Relaxed surfaces of AlMoO3 (P21/m)

Miller indices refer to the conventional cell with roughly a = 5.2 Å, b = 3.3 Å, c = 7.5 Å, beta = 105.2°. A slab's termination, or an adsorbate's site, needn't be the most stable one. Unless it was free, the lattice is the bulk crystal's, which may come from another functional.

A (102) slab (20 Al, 20 Mo and 60 O atoms), relaxed in r2SCAN+U:
100
Lattice="3.3052 0 0 0 27.5206 0 0 0 27.4561" pbc="T T F"
O 0.826 13.299 7.329
O 0.826 27.059 7.329
O 0.826 2.169 7.378
O 0.826 15.928 7.378
Mo 2.479 0.817 7.531
Mo 2.479 14.577 7.531
O 2.479 4.469 8.087
O 2.479 18.229 8.086
Al 0.826 3.701 8.163
Al 0.826 17.462 8.163
O 0.826 8.957 8.877
O 0.826 22.718 8.877
Al 2.479 9.63 9.08
O 2.479 11.337 9.086
Al 2.479 23.391 9.079
O 2.479 25.097 9.086
Mo 0.826 12.653 9.261
Mo 0.826 26.413 9.261
O 2.479 0.255 9.575
O 2.479 14.015 9.575
O 0.826 3.633 9.974
O 0.826 17.393 9.974
Mo 2.479 5.007 10.204
O 0.826 6.32 10.221
Mo 2.479 18.767 10.204
O 0.826 20.081 10.22
Al 0.826 7.99 10.653
O 2.479 8.824 10.729
Al 0.826 21.75 10.652
O 2.479 22.584 10.728
Al 2.479 0.28 11.464
O 0.826 13.197 11.461
Al 2.479 14.04 11.464
O 0.826 26.958 11.461
O 2.479 1.954 11.944
O 2.479 15.714 11.944
Mo 0.826 3.262 12.076
Mo 0.826 17.022 12.076
O 2.479 4.624 12.348
O 2.479 18.385 12.348
O 0.826 8.026 12.524
O 0.826 21.787 12.524
Mo 2.479 9.388 12.829
O 0.826 10.694 12.832
Mo 2.479 23.148 12.828
O 0.826 24.455 12.831
Al 0.826 12.394 13.239
Al 0.826 26.154 13.238
O 2.479 13.229 13.27
O 2.479 26.989 13.27
O 0.826 3.821 14.186
Al 2.479 4.656 14.218
O 0.826 17.581 14.186
Al 2.479 18.416 14.217
O 2.479 6.355 14.625
Mo 0.826 7.662 14.628
O 2.479 20.116 14.624
Mo 0.826 21.422 14.627
O 2.479 9.023 14.932
O 2.479 22.784 14.932
O 0.826 12.425 15.108
O 0.826 26.186 15.108
Mo 2.479 0.028 15.38
Mo 2.479 13.788 15.38
O 0.826 1.336 15.512
O 0.826 15.096 15.512
Al 0.826 3.009 15.992
O 2.479 3.852 15.995
Al 0.826 16.77 15.992
O 2.479 17.613 15.995
O 0.826 8.226 16.728
O 0.826 21.986 16.728
Al 2.479 9.06 16.804
Al 2.479 22.82 16.803
O 2.479 10.73 17.236
O 2.479 24.49 17.235
Mo 0.826 12.043 17.252
Mo 0.826 25.803 17.252
O 2.479 13.417 17.482
O 2.479 27.177 17.482
O 0.826 3.035 17.881
O 0.826 16.796 17.881
Mo 2.479 4.397 18.195
Mo 2.479 18.158 18.195
O 0.826 5.713 18.37
Al 0.826 7.42 18.377
O 0.826 19.473 18.37
Al 0.826 21.18 18.376
O 2.479 8.092 18.58
O 2.479 21.853 18.579
Al 2.479 13.349 19.294
Al 2.479 27.109 19.293
O 0.826 12.581 19.37
O 0.826 26.341 19.369
Mo 0.826 2.473 19.925
Mo 0.826 16.234 19.925
O 2.479 1.121 20.078
O 2.479 3.751 20.127
O 2.479 14.882 20.078
O 2.479 17.511 20.127

A (102) slab (20 Al, 20 Mo and 60 O atoms), relaxed in r2SCAN+U with the first 52 atoms held:
100
Lattice="3.3052 0 0 0 27.5206 0 0 0 30.0764" pbc="T T F"
O 2.479 2.518 11.987
Mo 0.826 3.828 12.032
O 2.479 16.278 11.987
Mo 0.826 17.588 12.032
O 2.479 5.191 12.305
O 2.479 18.952 12.305
O 0.826 8.569 12.531
O 0.826 22.329 12.531
Mo 2.479 9.932 12.803
O 0.826 11.242 12.849
Mo 2.479 23.693 12.803
O 0.826 25.003 12.849
O 2.479 0.014 13.319
Al 0.826 12.922 13.29
O 2.479 13.774 13.319
Al 0.826 26.683 13.29
O 0.826 4.387 14.137
O 0.826 18.148 14.137
Al 2.479 5.239 14.166
Al 2.479 19 14.166
O 2.479 6.92 14.607
O 2.479 20.68 14.607
Mo 0.826 8.229 14.653
Mo 0.826 21.99 14.653
O 2.479 9.593 14.925
O 2.479 23.353 14.925
O 0.826 12.97 15.151
O 0.826 26.731 15.151
Mo 2.479 0.574 15.424
Mo 2.479 14.334 15.424
O 0.826 1.883 15.47
O 0.826 15.644 15.47
Al 0.826 3.564 15.911
O 2.479 4.415 15.939
Al 0.826 17.324 15.911
O 2.479 18.176 15.939
O 0.826 8.789 16.758
Al 2.479 9.641 16.786
O 0.826 22.549 16.758
Al 2.479 23.401 16.786
O 2.479 11.321 17.227
O 2.479 25.081 17.227
Mo 0.826 12.631 17.273
Mo 0.826 26.391 17.273
O 2.479 0.234 17.546
O 2.479 13.994 17.546
O 0.826 3.611 17.771
O 0.826 17.372 17.771
Mo 2.479 4.975 18.044
Mo 2.479 18.735 18.044
O 0.826 6.285 18.09
O 0.826 20.045 18.09
O 0.826 0.099 7.371
O 0.826 2.725 7.383
Mo 2.479 1.378 7.568
O 2.479 5.043 8.039
Al 0.826 4.277 8.131
O 0.826 23.318 8.87
Al 2.479 23.982 9.089
O 2.479 25.685 9.14
Mo 0.826 26.997 9.313
O 2.479 0.834 9.626
O 0.826 4.235 9.94
O 0.826 18.038 10.02
Mo 2.479 5.622 10.146
O 0.826 6.937 10.107
O 0.826 20.672 10.128
Mo 2.479 19.313 10.23
O 2.479 9.31 10.644
Al 0.826 22.309 10.638
Al 0.826 8.55 10.74
O 2.479 23.144 10.723
Al 2.479 0.84 11.518
O 0.826 13.936 11.464
O 0.826 27.516 11.51
Al 2.479 14.593 11.704
Al 0.826 21.73 18.372
Al 0.826 7.963 18.558
O 2.479 8.808 18.566
O 2.479 22.387 18.613
Al 2.479 0.253 19.336
O 0.826 13.179 19.354
Al 2.479 14.015 19.438
O 0.826 27.013 19.432
Mo 0.826 17.01 19.846
Mo 0.826 3.181 19.93
O 2.479 15.652 19.948
O 2.479 1.866 19.97
O 2.479 4.568 20.136
O 2.479 18.286 20.056
O 0.826 7.969 20.451
Mo 2.479 9.326 20.764
O 0.826 10.638 20.937
Al 0.826 12.342 20.988
O 2.479 13.005 21.207
Al 2.479 4.526 21.945
O 0.826 3.759 22.038
Mo 0.826 7.425 22.508
O 2.479 6.078 22.693
O 2.479 8.704 22.705

A (102) slab with OH added as an adsorbate (24 Al, 1 H, 24 Mo and 73 O atoms, net moment 1 μB), relaxed in r2SCAN+U with the first 36 atoms held:
122
Lattice="6.6104 0 0 0 27.5206 0 0 0 22.2154" pbc="T T F"
O 0.824 13.342 5.975
O 4.129 13.342 5.975
O 0.824 27.097 5.98
O 4.13 27.097 5.98
O 0.825 2.21 6.089
O 4.13 2.21 6.089
O 0.824 15.976 6.079
O 4.13 15.976 6.079
Mo 2.477 0.856 6.208
Mo 5.782 0.856 6.208
Mo 2.477 14.621 6.201
Mo 5.782 14.621 6.201
O 2.477 4.518 6.804
O 5.782 4.518 6.804
O 2.477 18.283 6.794
O 5.782 18.283 6.794
Al 0.825 3.745 6.878
Al 4.13 3.745 6.878
Al 0.824 17.511 6.868
Al 4.13 17.511 6.868
O 0.824 8.93 7.772
O 4.13 8.93 7.771
O 2.477 11.298 7.803
O 5.782 11.298 7.802
O 0.824 22.689 7.772
O 4.129 22.689 7.771
O 2.477 25.058 7.809
O 5.782 25.058 7.808
Mo 0.824 12.624 7.88
Mo 4.129 12.624 7.88
Mo 0.824 26.384 7.887
Mo 4.129 26.383 7.887
Al 2.477 9.587 7.952
Al 5.782 9.587 7.952
Al 2.477 23.347 7.952
Al 5.782 23.347 7.952
O 2.478 0.228 8.229
O 5.782 0.228 8.229
O 2.477 13.991 8.222
O 5.782 13.991 8.222
O 0.825 3.668 8.686
O 4.13 3.668 8.686
O 0.823 17.433 8.676
O 4.128 17.433 8.677
Mo 2.477 5.043 8.938
Mo 5.782 5.043 8.938
Mo 2.474 18.813 8.915
Mo 5.781 18.809 8.925
O 0.825 6.347 9.105
O 4.13 6.347 9.105
O 0.822 20.112 9.096
O 4.129 20.112 9.09
Al 0.824 8.008 9.598
Al 4.13 8.008 9.599
O 2.477 8.844 9.634
O 5.782 8.845 9.634
Al 0.829 21.758 9.636
Al 4.127 21.769 9.584
O 2.479 22.606 9.644
O 5.78 22.606 9.637
Al 2.48 0.238 10.122
Al 5.783 0.237 10.122
O 0.823 13.17 10.079
O 4.128 13.169 10.078
Al 2.475 14.007 10.116
Al 5.78 14.006 10.117
O 0.827 26.924 10.083
O 4.131 26.921 10.083
O 2.478 1.896 10.621
O 5.783 1.895 10.622
O 2.471 15.668 10.614
O 5.773 15.666 10.618
Mo 0.825 3.2 10.787
Mo 4.13 3.201 10.787
Mo 0.814 16.972 10.778
Mo 4.123 16.976 10.781
O 2.478 4.574 11.038
O 5.783 4.574 11.038
O 2.468 18.343 10.996
O 5.775 18.351 11.021
O 0.824 8.021 11.491
O 4.129 8.021 11.491
O 0.825 21.766 11.52
O 4.14 21.774 11.484
Mo 2.477 9.387 11.832
Mo 5.782 9.387 11.832
Al 0.823 12.425 11.761
Al 4.128 12.425 11.761
Mo 2.476 23.118 11.841
Mo 5.802 23.134 11.79
Al 0.829 26.171 11.758
Al 4.132 26.165 11.759
O 0.824 10.713 11.906
O 4.129 10.713 11.906
O 2.476 13.082 11.942
O 5.781 13.081 11.941
O 0.835 24.456 11.885
O 4.134 24.453 11.896
O 2.48 26.824 11.946
O 5.785 26.821 11.945
Al 2.477 4.5 12.846
Al 5.783 4.5 12.846
Al 2.457 18.337 12.792
Al 5.778 18.333 12.829
O 0.825 3.727 12.921
O 4.13 3.728 12.921
O 0.82 17.56 12.909
O 4.111 17.585 12.913
O 2.437 19.95 13.43
Mo 0.825 7.392 13.512
Mo 4.13 7.391 13.512
Mo 4.161 21.216 13.503
O 2.477 6.036 13.632
O 5.782 6.036 13.632
O 5.784 19.87 13.612
O 2.477 8.671 13.737
O 5.782 8.671 13.737
O 5.889 22.446 13.723
Mo 0.855 21.225 13.803
O 2.498 22.51 13.804
O 0.9 21.028 15.687
H 1.388 21.748 16.107

A (102) slab with O added as an adsorbate (24 Al, 24 Mo and 73 O atoms, net moment 2 μB), relaxed in r2SCAN+U with the first 36 atoms held:
121
Lattice="6.6104 0 0 0 27.5206 0 0 0 22.2154" pbc="T T F"
O 0.824 13.342 5.975
O 4.129 13.342 5.975
O 0.824 27.097 5.98
O 4.13 27.097 5.98
O 0.825 2.21 6.089
O 4.13 2.21 6.089
O 0.824 15.976 6.079
O 4.13 15.976 6.079
Mo 2.477 0.856 6.208
Mo 5.782 0.856 6.208
Mo 2.477 14.621 6.201
Mo 5.782 14.621 6.201
O 2.477 4.518 6.804
O 5.782 4.518 6.804
O 2.477 18.283 6.794
O 5.782 18.283 6.794
Al 0.825 3.745 6.878
Al 4.13 3.745 6.878
Al 0.824 17.511 6.868
Al 4.13 17.511 6.868
O 0.824 8.93 7.772
O 4.13 8.93 7.771
O 2.477 11.298 7.803
O 5.782 11.298 7.802
O 0.824 22.689 7.772
O 4.129 22.689 7.771
O 2.477 25.058 7.809
O 5.782 25.058 7.808
Mo 0.824 12.624 7.88
Mo 4.129 12.624 7.88
Mo 0.824 26.384 7.887
Mo 4.129 26.383 7.887
Al 2.477 9.587 7.952
Al 5.782 9.587 7.952
Al 2.477 23.347 7.952
Al 5.782 23.347 7.952
O 2.478 0.226 8.232
O 5.781 0.226 8.232
O 2.477 13.993 8.222
O 5.782 13.993 8.222
O 0.824 3.665 8.687
O 4.13 3.665 8.687
O 0.824 17.431 8.676
O 4.13 17.431 8.679
Mo 2.477 5.04 8.94
Mo 5.782 5.04 8.94
Mo 2.475 18.812 8.916
Mo 5.784 18.812 8.916
O 0.824 6.345 9.108
O 4.13 6.345 9.108
O 0.824 20.112 9.064
O 4.13 20.108 9.074
Al 0.824 8.007 9.598
Al 4.13 8.006 9.599
O 2.477 8.844 9.634
O 5.782 8.845 9.634
Al 0.824 21.757 9.62
Al 4.129 21.764 9.573
O 2.49 22.605 9.637
O 5.769 22.605 9.637
Al 2.479 0.218 10.129
Al 5.78 0.218 10.129
O 0.824 13.181 10.079
O 4.13 13.177 10.078
Al 2.478 14.015 10.117
Al 5.781 14.015 10.117
O 0.824 26.908 10.081
O 4.13 26.898 10.082
O 2.478 1.877 10.63
O 5.781 1.877 10.63
O 2.481 15.678 10.616
O 5.779 15.678 10.616
Mo 0.824 3.184 10.788
Mo 4.13 3.185 10.788
Mo 0.825 16.98 10.776
Mo 4.13 16.991 10.783
O 2.476 4.559 11.036
O 5.783 4.559 11.036
O 2.474 18.362 11.012
O 5.787 18.362 11.012
O 0.824 8.024 11.491
O 4.13 8.024 11.491
O 4.13 21.725 11.491
O 0.824 21.764 11.467
Al 0.824 26.137 11.749
Mo 2.477 9.39 11.831
Mo 5.782 9.39 11.831
Al 0.824 12.43 11.76
Al 4.13 12.429 11.76
Mo 2.453 23.076 11.812
Mo 5.806 23.076 11.812
Al 4.129 26.121 11.754
O 0.824 10.719 11.903
O 4.13 10.718 11.904
O 2.477 13.089 11.941
O 5.782 13.089 11.941
O 0.824 24.421 11.866
O 4.13 24.41 11.906
O 2.478 26.787 11.939
O 5.781 26.786 11.939
Al 2.477 4.491 12.845
Al 5.782 4.491 12.845
Al 2.459 18.351 12.81
Al 5.801 18.351 12.81
O 0.824 3.719 12.92
O 4.13 3.72 12.92
O 0.825 17.563 12.912
O 4.13 17.629 12.921
Mo 0.824 7.386 13.508
Mo 4.13 7.386 13.508
Mo 4.131 21.218 13.514
O 2.477 6.031 13.625
O 5.782 6.031 13.625
O 2.412 19.917 13.559
O 5.848 19.917 13.56
O 2.477 8.666 13.733
O 5.782 8.666 13.733
O 2.372 22.433 13.774
O 5.889 22.433 13.774
Mo 0.825 21.18 14.086
O 0.825 21.023 15.741

A (102) slab with O2H added as an adsorbate (24 Al, 1 H, 24 Mo and 74 O atoms, net moment 3 μB), relaxed in r2SCAN+U with the first 36 atoms held:
123
Lattice="6.6104 0 0 0 27.5206 0 0 0 22.2154" pbc="T T F"
O 0.824 13.342 5.975
O 4.129 13.342 5.975
O 0.824 27.097 5.98
O 4.13 27.097 5.98
O 0.825 2.21 6.089
O 4.13 2.21 6.089
O 0.824 15.976 6.079
O 4.13 15.976 6.079
Mo 2.477 0.856 6.208
Mo 5.782 0.856 6.208
Mo 2.477 14.621 6.201
Mo 5.782 14.621 6.201
O 2.477 4.518 6.804
O 5.782 4.518 6.804
O 2.477 18.283 6.794
O 5.782 18.283 6.794
Al 0.825 3.745 6.878
Al 4.13 3.745 6.878
Al 0.824 17.511 6.868
Al 4.13 17.511 6.868
O 0.824 8.93 7.772
O 4.13 8.93 7.771
O 2.477 11.298 7.803
O 5.782 11.298 7.802
O 0.824 22.689 7.772
O 4.129 22.689 7.771
O 2.477 25.058 7.809
O 5.782 25.058 7.808
Mo 0.824 12.624 7.88
Mo 4.129 12.624 7.88
Mo 0.824 26.384 7.887
Mo 4.129 26.383 7.887
Al 2.477 9.587 7.952
Al 5.782 9.587 7.952
Al 2.477 23.347 7.952
Al 5.782 23.347 7.952
O 2.477 0.228 8.23
O 5.781 0.228 8.23
O 2.477 13.993 8.222
O 5.782 13.993 8.222
O 0.824 3.668 8.686
O 4.13 3.668 8.686
O 0.825 17.436 8.677
O 4.13 17.436 8.678
Mo 2.477 5.043 8.939
Mo 5.782 5.043 8.939
Mo 2.476 18.822 8.909
Mo 5.783 18.82 8.913
O 0.824 6.347 9.108
O 4.13 6.347 9.108
O 0.824 20.118 9.085
O 4.13 20.115 9.089
Al 0.824 8.009 9.599
Al 4.13 8.008 9.6
O 2.477 8.846 9.634
O 5.782 8.846 9.634
Al 0.826 21.764 9.634
Al 4.128 21.763 9.619
O 2.486 22.61 9.646
O 5.773 22.611 9.642
Al 2.477 0.234 10.123
Al 5.78 0.234 10.123
O 0.825 13.179 10.08
O 4.13 13.177 10.079
Al 2.478 14.014 10.118
Al 5.782 14.014 10.118
O 0.823 26.922 10.082
O 4.128 26.916 10.083
O 2.477 1.892 10.624
O 5.781 1.892 10.624
O 2.481 15.676 10.617
O 5.781 15.676 10.619
Mo 0.824 3.197 10.787
Mo 4.129 3.198 10.787
Mo 0.826 16.981 10.776
Mo 4.132 16.988 10.78
O 2.476 4.572 11.038
O 5.782 4.572 11.038
O 2.476 18.357 10.989
O 5.787 18.358 11
O 0.824 8.025 11.492
O 4.13 8.025 11.492
O 4.129 21.744 11.526
O 0.817 21.791 11.497
Mo 2.477 9.392 11.832
Mo 5.782 9.392 11.832
Al 0.825 12.431 11.761
Al 4.13 12.43 11.761
Mo 2.461 23.105 11.811
Mo 5.79 23.116 11.784
Al 0.823 26.163 11.753
Al 4.127 26.154 11.756
O 0.825 10.719 11.904
O 4.13 10.719 11.904
O 2.478 13.089 11.941
O 5.782 13.089 11.942
O 0.824 24.449 11.872
O 4.124 24.442 11.898
O 2.476 26.815 11.943
O 5.78 26.813 11.943
Al 2.477 4.5 12.846
Al 5.782 4.5 12.846
Al 2.469 18.394 12.781
Al 5.796 18.387 12.797
O 0.824 3.727 12.921
O 4.129 3.728 12.921
O 0.832 17.621 12.911
O 4.128 17.664 12.916
O 2.429 20.019 13.409
Mo 0.824 7.392 13.511
Mo 4.129 7.392 13.512
O 5.838 19.973 13.496
O 2.477 6.037 13.63
O 5.782 6.037 13.63
O 2.477 8.672 13.735
O 5.782 8.672 13.735
Mo 4.112 21.257 13.705
O 2.386 22.496 13.786
O 5.786 22.455 13.75
Mo 0.811 21.218 13.984
O 4.088 20.931 15.556
O 0.847 21.033 15.629
H 3.654 21.605 16.098

A (102) slab with O2H added as an adsorbate (24 Al, 1 H, 24 Mo and 74 O atoms, net moment 1 μB), relaxed in r2SCAN+U with the first 36 atoms held:
123
Lattice="6.6104 0 0 0 27.5206 0 0 0 22.2154" pbc="T T F"
O 0.824 13.342 5.975
O 4.129 13.342 5.975
O 0.824 27.097 5.98
O 4.13 27.097 5.98
O 0.825 2.21 6.089
O 4.13 2.21 6.089
O 0.824 15.976 6.079
O 4.13 15.976 6.079
Mo 2.477 0.856 6.208
Mo 5.782 0.856 6.208
Mo 2.477 14.621 6.201
Mo 5.782 14.621 6.201
O 2.477 4.518 6.804
O 5.782 4.518 6.804
O 2.477 18.283 6.794
O 5.782 18.283 6.794
Al 0.825 3.745 6.878
Al 4.13 3.745 6.878
Al 0.824 17.511 6.868
Al 4.13 17.511 6.868
O 0.824 8.93 7.772
O 4.13 8.93 7.771
O 2.477 11.298 7.803
O 5.782 11.298 7.802
O 0.824 22.689 7.772
O 4.129 22.689 7.771
O 2.477 25.058 7.809
O 5.782 25.058 7.808
Mo 0.824 12.624 7.88
Mo 4.129 12.624 7.88
Mo 0.824 26.384 7.887
Mo 4.129 26.383 7.887
Al 2.477 9.587 7.952
Al 5.782 9.587 7.952
Al 2.477 23.347 7.952
Al 5.782 23.347 7.952
O 2.477 0.229 8.23
O 5.782 0.229 8.23
O 2.477 13.991 8.22
O 5.782 13.991 8.22
O 0.826 3.671 8.685
O 4.13 3.671 8.687
O 0.824 17.432 8.676
O 4.129 17.432 8.676
Mo 2.477 5.05 8.93
Mo 5.784 5.05 8.929
Mo 2.477 18.806 8.93
Mo 5.782 18.806 8.93
O 0.825 6.353 9.118
O 4.131 6.351 9.102
O 0.824 20.109 9.099
O 4.129 20.108 9.099
Al 0.82 8.004 9.641
Al 4.133 8.008 9.599
O 2.477 8.844 9.639
O 5.781 8.848 9.645
Al 0.824 21.768 9.596
Al 4.13 21.767 9.597
O 2.477 22.604 9.634
O 5.782 22.604 9.634
Al 2.479 0.242 10.124
Al 5.783 0.242 10.124
O 0.823 13.173 10.076
O 4.128 13.172 10.076
Al 2.476 14.007 10.112
Al 5.781 14.007 10.111
O 0.826 26.926 10.085
O 4.131 26.925 10.085
O 2.485 1.9 10.626
O 5.786 1.901 10.625
O 2.477 15.666 10.608
O 5.782 15.666 10.608
Mo 0.83 3.204 10.786
Mo 4.136 3.21 10.79
Mo 0.824 16.968 10.776
Mo 4.129 16.968 10.776
O 2.482 4.576 11.016
O 5.79 4.581 11.014
O 2.476 18.342 11.031
O 5.782 18.342 11.031
O 0.819 8.02 11.544
O 4.127 8.021 11.496
O 0.825 21.777 11.49
O 4.13 21.777 11.49
Mo 2.467 9.394 11.795
Mo 5.782 9.384 11.838
Al 0.822 12.428 11.754
Al 4.128 12.426 11.755
Mo 2.477 23.143 11.832
Mo 5.782 23.143 11.832
Al 0.825 26.18 11.766
Al 4.131 26.179 11.766
O 0.819 10.715 11.88
O 4.126 10.715 11.887
O 2.475 13.081 11.939
O 5.78 13.082 11.941
O 0.825 24.468 11.909
O 4.13 24.468 11.91
O 2.478 26.835 11.948
O 5.783 26.835 11.948
Al 2.476 4.564 12.82
Al 5.801 4.571 12.815
Al 2.477 18.261 12.839
Al 5.782 18.261 12.839
O 0.83 3.785 12.916
O 4.142 3.821 12.923
O 0.824 17.489 12.912
O 4.129 17.489 12.912
O 2.449 6.132 13.526
O 5.84 6.161 13.506
Mo 4.11 7.466 13.529
Mo 0.824 21.149 13.511
Mo 4.129 21.149 13.511
O 2.477 19.794 13.631
O 5.782 19.794 13.631
Mo 0.824 7.48 13.749
O 2.42 8.724 13.724
O 2.477 22.428 13.738
O 5.782 22.428 13.738
O 5.776 8.75 13.785
O 0.913 7.466 15.643
O 2.22 7.096 16.167
H 2.269 7.71 16.913

A (102) slab with O2H added as an adsorbate (24 Al, 1 H, 24 Mo and 74 O atoms, net moment 1 μB), relaxed in r2SCAN+U with the first 36 atoms held:
123
Lattice="6.6104 0 0 0 27.5206 0 0 0 22.2154" pbc="T T F"
O 0.824 13.342 5.975
O 4.129 13.342 5.975
O 0.824 27.097 5.98
O 4.13 27.097 5.98
O 0.825 2.21 6.089
O 4.13 2.21 6.089
O 0.824 15.976 6.079
O 4.13 15.976 6.079
Mo 2.477 0.856 6.208
Mo 5.782 0.856 6.208
Mo 2.477 14.621 6.201
Mo 5.782 14.621 6.201
O 2.477 4.518 6.804
O 5.782 4.518 6.804
O 2.477 18.283 6.794
O 5.782 18.283 6.794
Al 0.825 3.745 6.878
Al 4.13 3.745 6.878
Al 0.824 17.511 6.868
Al 4.13 17.511 6.868
O 0.824 8.93 7.772
O 4.13 8.93 7.771
O 2.477 11.298 7.803
O 5.782 11.298 7.802
O 0.824 22.689 7.772
O 4.129 22.689 7.771
O 2.477 25.058 7.809
O 5.782 25.058 7.808
Mo 0.824 12.624 7.88
Mo 4.129 12.624 7.88
Mo 0.824 26.384 7.887
Mo 4.129 26.383 7.887
Al 2.477 9.587 7.952
Al 5.782 9.587 7.952
Al 2.477 23.347 7.952
Al 5.782 23.347 7.952
O 2.477 0.228 8.229
O 5.781 0.228 8.228
O 2.477 13.991 8.222
O 5.782 13.991 8.222
O 0.824 3.668 8.686
O 4.13 3.668 8.686
O 0.825 17.432 8.676
O 4.13 17.432 8.677
Mo 2.477 5.043 8.939
Mo 5.782 5.043 8.938
Mo 2.477 18.808 8.925
Mo 5.784 18.812 8.916
O 0.824 6.347 9.105
O 4.13 6.347 9.105
O 0.826 20.111 9.095
O 4.129 20.111 9.092
Al 0.824 8.008 9.599
Al 4.13 8.007 9.6
O 2.477 8.844 9.634
O 5.782 8.844 9.634
Al 0.822 21.757 9.631
Al 4.131 21.768 9.584
O 2.479 22.605 9.636
O 5.78 22.606 9.645
Al 2.476 0.24 10.122
Al 5.78 0.241 10.121
O 0.825 13.169 10.078
O 4.13 13.169 10.078
Al 2.478 14.005 10.118
Al 5.783 14.005 10.117
O 0.822 26.926 10.082
O 4.128 26.923 10.083
O 2.476 1.897 10.622
O 5.781 1.898 10.621
O 2.481 15.666 10.618
O 5.785 15.667 10.614
Mo 0.824 3.203 10.787
Mo 4.129 3.203 10.787
Mo 0.83 16.971 10.779
Mo 4.132 16.973 10.78
O 2.476 4.576 11.038
O 5.782 4.576 11.038
O 2.48 18.35 11.019
O 5.786 18.341 10.996
O 0.824 8.021 11.491
O 4.13 8.021 11.492
O 0.826 21.764 11.517
O 4.121 21.778 11.488
Mo 2.477 9.387 11.832
Mo 5.782 9.387 11.832
Al 0.825 12.425 11.761
Al 4.13 12.424 11.761
Mo 2.461 23.139 11.792
Mo 5.783 23.125 11.832
Al 0.82 26.175 11.757
Al 4.128 26.17 11.76
O 0.824 10.714 11.905
O 4.13 10.713 11.906
O 2.478 13.082 11.94
O 5.783 13.083 11.94
O 0.813 24.459 11.877
O 4.128 24.457 11.892
O 2.474 26.822 11.945
O 5.78 26.827 11.946
Al 2.476 4.502 12.847
Al 5.782 4.502 12.847
Al 2.477 18.329 12.827
Al 5.793 18.337 12.793
O 0.824 3.729 12.92
O 4.129 3.729 12.92
O 0.824 17.564 12.909
O 4.142 17.581 12.912
O 5.807 19.95 13.428
Mo 0.824 7.394 13.514
Mo 4.129 7.394 13.514
Mo 4.097 21.22 13.509
O 2.477 6.038 13.632
O 5.782 6.038 13.632
O 2.473 19.874 13.6
O 2.477 8.673 13.737
O 5.782 8.673 13.737
O 2.381 22.462 13.727
Mo 0.804 21.222 13.767
O 5.767 22.527 13.804
O 0.703 21.043 15.635
H 6.114 22.525 15.648
O 6.475 21.949 16.361

A (102) slab with O2H added as an adsorbate (24 Al, 1 H, 24 Mo and 74 O atoms, net moment 1 μB), relaxed in r2SCAN+U with the first 36 atoms held:
123
Lattice="6.6104 0 0 0 27.5206 0 0 0 22.2154" pbc="T T F"
O 0.824 13.342 5.975
O 4.129 13.342 5.975
O 0.824 27.097 5.98
O 4.13 27.097 5.98
O 0.825 2.21 6.089
O 4.13 2.21 6.089
O 0.824 15.976 6.079
O 4.13 15.976 6.079
Mo 2.477 0.856 6.208
Mo 5.782 0.856 6.208
Mo 2.477 14.621 6.201
Mo 5.782 14.621 6.201
O 2.477 4.518 6.804
O 5.782 4.518 6.804
O 2.477 18.283 6.794
O 5.782 18.283 6.794
Al 0.825 3.745 6.878
Al 4.13 3.745 6.878
Al 0.824 17.511 6.868
Al 4.13 17.511 6.868
O 0.824 8.93 7.772
O 4.13 8.93 7.771
O 2.477 11.298 7.803
O 5.782 11.298 7.802
O 0.824 22.689 7.772
O 4.129 22.689 7.771
O 2.477 25.058 7.809
O 5.782 25.058 7.808
Mo 0.824 12.624 7.88
Mo 4.129 12.624 7.88
Mo 0.824 26.384 7.887
Mo 4.129 26.383 7.887
Al 2.477 9.587 7.952
Al 5.782 9.587 7.952
Al 2.477 23.347 7.952
Al 5.782 23.347 7.952
O 2.477 0.231 8.23
O 5.782 0.23 8.23
O 2.476 13.991 8.22
O 5.782 13.991 8.219
O 0.826 3.674 8.687
O 4.13 3.674 8.686
O 0.824 17.433 8.675
O 4.129 17.433 8.675
Mo 2.478 5.054 8.932
Mo 5.784 5.058 8.921
Mo 2.477 18.806 8.93
Mo 5.782 18.806 8.93
O 0.826 6.353 9.126
O 4.13 6.354 9.099
O 0.824 20.109 9.1
O 4.129 20.109 9.1
Al 4.133 8.012 9.595
O 2.473 8.838 9.634
O 5.786 8.846 9.649
Al 0.824 21.768 9.598
Al 4.13 21.768 9.598
O 2.477 22.606 9.634
O 5.782 22.606 9.634
Al 0.82 8.002 9.658
Al 2.479 0.245 10.125
Al 5.784 0.246 10.124
O 0.822 13.174 10.076
O 4.128 13.175 10.076
Al 2.475 14.007 10.112
Al 5.78 14.009 10.111
O 0.826 26.931 10.086
O 4.131 26.93 10.086
O 2.483 1.905 10.628
O 5.788 1.907 10.622
O 2.476 15.667 10.607
O 5.781 15.669 10.605
Mo 0.832 3.211 10.786
Mo 4.134 3.213 10.787
Mo 0.824 16.97 10.776
Mo 4.129 16.97 10.776
O 2.483 4.596 11.026
O 5.788 4.577 10.995
O 2.476 18.343 11.031
O 5.781 18.344 11.031
O 4.12 8.028 11.487
O 0.825 21.781 11.49
O 4.13 21.78 11.49
O 0.824 8.016 11.575
Mo 2.464 9.407 11.787
Al 0.819 12.432 11.757
Al 4.129 12.431 11.756
Mo 2.477 23.146 11.832
Mo 5.782 23.145 11.832
Al 0.825 26.183 11.766
Al 4.131 26.183 11.767
Mo 5.78 9.381 11.85
O 0.809 10.718 11.882
O 4.132 10.719 11.878
O 2.474 13.082 11.939
O 5.779 13.091 11.941
O 0.825 24.472 11.91
O 4.13 24.472 11.91
O 2.478 26.841 11.949
O 5.783 26.841 11.948
Al 2.484 4.585 12.829
Al 5.794 4.592 12.786
Al 2.476 18.263 12.839
Al 5.782 18.263 12.839
O 0.827 3.817 12.923
O 4.145 3.825 12.918
O 0.824 17.491 12.911
O 4.129 17.491 12.911
O 5.805 6.198 13.412
Mo 4.105 7.489 13.514
Mo 0.824 21.151 13.511
Mo 4.129 21.151 13.512
O 2.477 19.797 13.629
O 5.782 19.797 13.629
O 2.479 6.095 13.671
O 2.405 8.736 13.694
O 2.477 22.431 13.738
O 5.782 22.431 13.738
Mo 0.809 7.47 13.794
O 5.772 8.751 13.798
H 1.267 5.839 15.725
O 0.558 6.509 15.724
O 1.308 7.745 15.705
